Relaxed surfaces of Ta2Si3As (P21/m)

Miller indices refer to the conventional cell with roughly a = 6.9 Å, b = 3.4 Å, c = 7.9 Å, beta = 90.0°. A slab's termination, or an adsorbate's site, needn't be the most stable one. Unless it was free, the lattice is the bulk crystal's, which may come from another functional.

A (001) slab (4 As, 12 Si and 8 Ta atoms), relaxed in r2SCAN:
24
Lattice="3.4393 0 0 0 6.9066 0 0 0 29.2266" pbc="T T F"
As 2.579 2.588 7.411
Si 2.579 6.038 7.987
Ta 0.86 0.914 8.656
Ta 0.86 4.255 8.659
Si 0.86 6.041 10.637
Si 2.579 0.869 10.675
Si 0.86 2.583 10.703
Si 2.579 4.302 10.67
Ta 2.579 6.051 12.645
Ta 2.579 2.574 12.692
Si 0.86 0.78 13.848
As 0.86 4.38 13.789
As 2.579 2.526 15.437
Si 2.579 6.126 15.379
Ta 0.86 4.333 16.535
Ta 0.86 0.856 16.582
Si 2.579 4.324 18.524
Si 2.579 0.865 18.589
Si 0.86 2.604 18.556
Si 0.86 6.038 18.552
Ta 2.579 2.651 20.567
Ta 2.579 5.993 20.57
Si 0.86 0.869 21.239
As 0.86 4.319 21.815

A (001) slab with H added as an adsorbate (8 As, 1 H, 24 Si and 16 Ta atoms), relaxed in r2SCAN with the first 24 atoms held:
49
Lattice="6.8786 0 0 0 6.9066 0 0 0 29.2266" pbc="T T F"
As 2.579 2.588 6.161
As 6.019 2.588 6.161
Si 2.579 6.038 6.737
Si 6.019 6.038 6.737
Ta 0.86 0.914 7.406
Ta 4.299 0.914 7.406
Ta 0.86 4.255 7.409
Ta 4.299 4.255 7.409
Si 2.579 0.869 9.425
Si 6.019 0.869 9.425
Si 2.579 4.302 9.42
Si 6.019 4.302 9.42
Si 0.86 6.041 9.387
Si 4.299 6.041 9.387
Si 0.86 2.583 9.453
Si 4.299 2.583 9.453
Ta 2.579 2.574 11.442
Ta 6.019 2.574 11.442
Ta 2.579 6.051 11.395
Ta 6.019 6.051 11.395
As 0.86 4.38 12.539
As 4.299 4.38 12.539
Si 0.86 0.78 12.598
Si 4.299 0.78 12.598
Si 2.582 6.121 14.134
Si 6.016 6.121 14.134
As 2.581 2.533 14.191
As 6.017 2.533 14.191
Ta 0.86 0.857 15.323
Ta 4.299 0.858 15.333
Ta 0.86 4.333 15.288
Ta 4.299 4.332 15.288
Si 2.577 0.865 17.335
Si 6.021 0.865 17.335
Si 0.86 2.598 17.308
Si 4.299 2.604 17.315
Si 2.575 4.325 17.288
Si 6.023 4.325 17.288
Si 0.86 6.045 17.303
Si 4.299 6.039 17.31
Ta 2.57 2.632 19.324
Ta 6.028 2.632 19.324
Ta 2.57 6.011 19.327
Ta 6.028 6.011 19.327
Si 4.299 0.869 19.992
Si 0.86 0.87 20.381
As 0.86 4.318 20.511
As 4.299 4.32 20.51
H 0.86 0.875 21.88

A (001) slab (8 As, 24 Si and 16 Ta atoms), relaxed in r2SCAN with the first 24 atoms held:
48
Lattice="6.8786 0 0 0 6.9066 0 0 0 29.2266" pbc="T T F"
As 2.579 2.588 6.161
As 6.019 2.588 6.161
Si 2.579 6.038 6.737
Si 6.019 6.038 6.737
Ta 0.86 0.914 7.406
Ta 4.299 0.914 7.406
Ta 0.86 4.255 7.409
Ta 4.299 4.255 7.409
Si 2.579 0.869 9.425
Si 6.019 0.869 9.425
Si 2.579 4.302 9.42
Si 6.019 4.302 9.42
Si 0.86 6.041 9.387
Si 4.299 6.041 9.387
Si 0.86 2.583 9.453
Si 4.299 2.583 9.453
Ta 2.579 2.574 11.442
Ta 6.019 2.574 11.442
Ta 2.579 6.051 11.395
Ta 6.019 6.051 11.395
As 0.86 4.38 12.539
As 4.299 4.38 12.539
Si 0.86 0.78 12.598
Si 4.299 0.78 12.598
Si 2.579 6.121 14.131
Si 6.02 6.121 14.131
As 2.579 2.519 14.186
As 6.019 2.519 14.186
Ta 0.86 0.849 15.329
Ta 4.299 0.848 15.329
Ta 0.86 4.325 15.282
Ta 4.299 4.326 15.282
Si 2.58 0.858 17.335
Si 6.018 0.858 17.335
Si 0.86 2.598 17.307
Si 4.299 2.598 17.305
Si 2.58 4.317 17.27
Si 6.019 4.317 17.27
Si 0.86 6.031 17.301
Si 4.299 6.032 17.299
Ta 2.579 2.644 19.317
Ta 6.019 2.644 19.317
Ta 2.58 5.988 19.319
Ta 6.018 5.988 19.319
Si 0.86 0.863 19.98
Si 4.299 0.864 19.985
As 0.86 4.315 20.566
As 4.299 4.314 20.565

A (001) slab with S added as an adsorbate (8 As, 1 S, 24 Si and 16 Ta atoms), relaxed in r2SCAN with the first 24 atoms held:
49
Lattice="6.8786 0 0 0 6.9066 0 0 0 29.2266" pbc="T T F"
As 2.579 2.588 6.161
As 6.019 2.588 6.161
Si 2.579 6.038 6.737
Si 6.019 6.038 6.737
Ta 0.86 0.914 7.406
Ta 4.299 0.914 7.406
Ta 0.86 4.255 7.409
Ta 4.299 4.255 7.409
Si 2.579 0.869 9.425
Si 6.019 0.869 9.425
Si 2.579 4.302 9.42
Si 6.019 4.302 9.42
Si 0.86 6.041 9.387
Si 4.299 6.041 9.387
Si 0.86 2.583 9.453
Si 4.299 2.583 9.453
Ta 2.579 2.574 11.442
Ta 6.019 2.574 11.442
Ta 2.579 6.051 11.395
Ta 6.019 6.051 11.395
As 0.86 4.38 12.539
As 4.299 4.38 12.539
Si 0.86 0.78 12.598
Si 4.299 0.78 12.598
Si 2.576 6.121 14.131
Si 6.016 6.122 14.126
As 2.577 2.519 14.185
As 6.016 2.518 14.183
Ta 0.854 0.85 15.335
Ta 4.299 0.85 15.335
Ta 0.849 4.326 15.274
Ta 4.305 4.326 15.274
Si 2.577 4.317 17.243
Si 2.577 0.858 17.342
Si 0.863 2.604 17.31
Si 4.291 2.604 17.31
Si 6.016 4.317 17.28
Si 0.862 6.024 17.305
Si 4.291 6.024 17.305
Si 6.016 0.859 17.361
Ta 2.577 2.65 19.3
Ta 6.016 2.668 19.344
Ta 2.577 5.981 19.302
Ta 6.016 5.962 19.345
Si 0.855 0.862 20.049
Si 4.299 0.862 20.049
As 0.831 4.313 20.588
As 4.323 4.313 20.588
S 2.578 0.858 21.484
